Relaxed structures from a DFT study of these cases:
- P in place of one Al atom in the top plane of the Al/Co-terminated CoAl(110) surface
- P in place of one Al atom 2.1 Å below the Al/Co-terminated CoAl(110) surface
- P in place of one Al atom 4.1 Å below the Al/Co-terminated CoAl(110) surface

They can include metastable forms, forms that only their symmetry keeps from distorting, and reference structures, such as a clean host or a free molecule. Many lattices were held, and may come from another functional. Learned potentials proposed many of the starting structures, and made any amorphous part.

A slab (35 Al, 36 Co and 1 P atoms), relaxed in rev-vdW-DF2 with the first 24 atoms held:
72
Lattice="8.509 0 0 -2.8363 8.0223 0 0 0 23.5" pbc="T T F"
Al 0 0 5.5
Co 6.145 0.669 5.5
Al 3.782 1.337 5.5
Co 1.418 2.006 5.5
Al -0.945 2.674 5.5
Co 5.2 3.343 5.5
Al 2.836 4.011 5.5
Co 0.473 4.68 5.5
Al -1.891 5.348 5.5
Co 4.255 6.017 5.5
Al 1.891 6.685 5.5
Co -0.473 7.354 5.5
Co 4.255 0 7.506
Al 1.891 0.669 7.506
Co -0.473 1.337 7.506
Al 5.673 2.006 7.506
Co 3.309 2.674 7.506
Al 0.945 3.343 7.506
Co -1.418 4.011 7.506
Al 4.727 4.68 7.506
Co 2.364 5.348 7.506
Al 0 6.017 7.506
Co -2.364 6.685 7.506
Al 3.782 7.354 7.506
Co 6.146 0.667 9.512
Al 3.781 1.337 9.503
Co 1.418 2.006 9.514
Al -0.945 2.674 9.503
Co 5.199 3.344 9.512
Al 2.835 4.015 9.505
Co 0.471 4.681 9.515
Al -1.892 5.352 9.505
Co 4.254 6.017 9.515
Al 1.892 6.682 9.505
Co -0.471 7.353 9.515
Al -2.835 8.019 9.505
Al 1.884 0.664 11.521
Co 8.037 1.331 11.505
Al 5.672 2.006 11.513
Co 3.308 2.68 11.505
Al 0.952 3.348 11.521
Co 7.087 4.017 11.504
Al 4.728 4.678 11.526
Co 2.365 5.35 11.522
Al 0 6.017 11.532
Co 6.144 6.684 11.522
Al 3.781 7.356 11.526
Co 1.421 8.016 11.504
Al 8.497 0.007 13.548
Co 6.13 0.704 13.53
Al 3.748 1.323 13.468
Co 1.418 2.005 13.518
Al -0.912 2.688 13.468
Co 5.214 3.307 13.531
Al 2.847 4.004 13.548
Co 0.479 4.682 13.522
Co 4.254 6.017 13.502
Co -0.48 7.351 13.522
Al 6.618 5.334 13.55
Al 1.89 6.699 13.55
Co 4.311 0.126 15.442
Co 7.912 1.397 15.435
Co 3.432 2.614 15.435
Co 7.033 3.884 15.442
P 5.672 2.005 15.464
Co 2.362 5.349 15.457
Co -2.364 6.684 15.457
Al 4.718 4.706 15.65
Al -0.001 6.016 15.649
Al 3.79 7.327 15.65
Al 1.865 0.682 15.651
Al 0.97 3.329 15.651

A slab (35 Al, 36 Co and 1 P atoms), relaxed in rev-vdW-DF2 with the first 24 atoms held:
72
Lattice="8.509 0 0 -2.8363 8.0223 0 0 0 23.5" pbc="T T F"
Al 0 0 5.5
Co 6.145 0.669 5.5
Al 3.782 1.337 5.5
Co 1.418 2.006 5.5
Al -0.945 2.674 5.5
Co 5.2 3.343 5.5
Al 2.836 4.011 5.5
Co 0.473 4.68 5.5
Al -1.891 5.348 5.5
Co 4.255 6.017 5.5
Al 1.891 6.685 5.5
Co -0.473 7.354 5.5
Co 4.255 0 7.506
Al 1.891 0.669 7.506
Co -0.473 1.337 7.506
Al 5.673 2.006 7.506
Co 3.309 2.674 7.506
Al 0.945 3.343 7.506
Co -1.418 4.011 7.506
Al 4.727 4.68 7.506
Co 2.364 5.348 7.506
Al 0 6.017 7.506
Co -2.364 6.685 7.506
Al 3.782 7.354 7.506
Al 0 0 9.507
Co 6.14 0.665 9.518
Al 3.779 1.344 9.512
Co 1.421 2.004 9.511
Al 7.558 2.669 9.499
Co 5.198 3.34 9.511
Al 2.836 4.011 9.507
Co 0.475 4.682 9.511
Al -1.885 5.353 9.499
Co 4.252 6.018 9.511
Al 1.893 6.678 9.512
Co -0.468 7.357 9.518
Co 4.255 0 11.501
Al 1.891 0.679 11.527
Co 8.03 1.333 11.513
Al 5.665 2.011 11.526
Al 0.907 3.327 11.478
Co -1.418 4.011 11.507
Al 4.766 4.695 11.478
Al 0.008 6.011 11.526
Co -2.357 6.689 11.513
Al 3.782 7.343 11.527
Co 3.289 2.729 11.575
Co 2.384 5.293 11.574
Al 0.001 0 13.526
Co 6.149 0.669 13.5
Al 3.796 1.295 13.519
Co 1.456 2.086 13.486
Al 7.554 2.682 13.527
Co 5.116 3.38 13.484
P 2.836 4.011 13.493
Co 0.558 4.642 13.484
Al -1.881 5.34 13.527
Co 4.217 5.937 13.486
Al 1.878 6.727 13.519
Co -0.476 7.353 13.5
Co 3.27 2.783 15.303
Co 2.403 5.239 15.303
Co 4.255 0 15.441
Co 8.02 1.33 15.43
Co -1.418 4.011 15.43
Co -2.346 6.693 15.43
Al 1.895 0.706 15.624
Al 5.645 2.029 15.626
Al 0.028 5.993 15.626
Al 3.779 7.317 15.624
Al 0.89 3.319 15.751
Al 4.784 4.704 15.751

A slab (35 Al, 36 Co and 1 P atoms), relaxed in rev-vdW-DF2 with the first 24 atoms held:
72
Lattice="8.509 0 0 -2.8363 8.0223 0 0 0 23.5" pbc="T T F"
Al 0 0 5.5
Co 6.145 0.669 5.5
Al 3.782 1.337 5.5
Co 1.418 2.006 5.5
Al -0.945 2.674 5.5
Co 5.2 3.343 5.5
Al 2.836 4.011 5.5
Co 0.473 4.68 5.5
Al -1.891 5.348 5.5
Co 4.255 6.017 5.5
Al 1.891 6.685 5.5
Co -0.473 7.354 5.5
Co 4.255 0 7.506
Al 1.891 0.669 7.506
Co -0.473 1.337 7.506
Al 5.673 2.006 7.506
Co 3.309 2.674 7.506
Al 0.945 3.343 7.506
Co -1.418 4.011 7.506
Al 4.727 4.68 7.506
Co 2.364 5.348 7.506
Al 0 6.017 7.506
Co -2.364 6.685 7.506
Al 3.782 7.354 7.506
Co 6.15 0.673 9.517
Al 3.78 1.328 9.504
Co 1.418 2.006 9.501
Al -0.943 2.684 9.504
Co 5.196 3.339 9.517
Al 2.828 4.016 9.504
Al 6.583 5.335 9.465
Co 4.255 6.017 9.516
Al 1.926 6.7 9.464
Al -2.828 8.018 9.504
Co 0.454 4.737 9.588
Co -0.453 7.297 9.588
Al 1.876 0.712 11.51
Co 8.029 1.336 11.5
Al 5.673 2.006 11.517
Co 3.318 2.676 11.5
Al 0.962 3.3 11.51
Co -1.368 4.09 11.497
Al 4.721 4.686 11.518
Co 2.28 5.38 11.497
P 0.001 6.017 11.512
Co -2.278 6.655 11.497
Al 3.789 7.349 11.518
Co 1.37 7.944 11.497
Co 0.45 4.75 13.383
Co -0.447 7.285 13.382
Co 6.154 0.676 13.486
Al 3.78 1.322 13.515
Co 1.42 2.006 13.494
Al -0.941 2.69 13.515
Co 5.194 3.337 13.486
Al 2.826 4.019 13.516
Co 4.256 6.017 13.489
Al -2.823 8.016 13.515
Al 6.576 5.33 13.56
Al 1.935 6.704 13.56
Co 4.252 0.006 15.435
Co -0.465 1.341 15.422
Co 3.306 2.673 15.422
Co -1.411 4.008 15.435
Co 2.365 5.344 15.433
Co -2.36 6.692 15.433
Al 1.896 0.66 15.622
Al 5.675 2.008 15.635
Al 0.945 3.355 15.622
Al 4.725 4.678 15.649
Al 0.003 6.019 15.619
Al 3.789 7.359 15.649
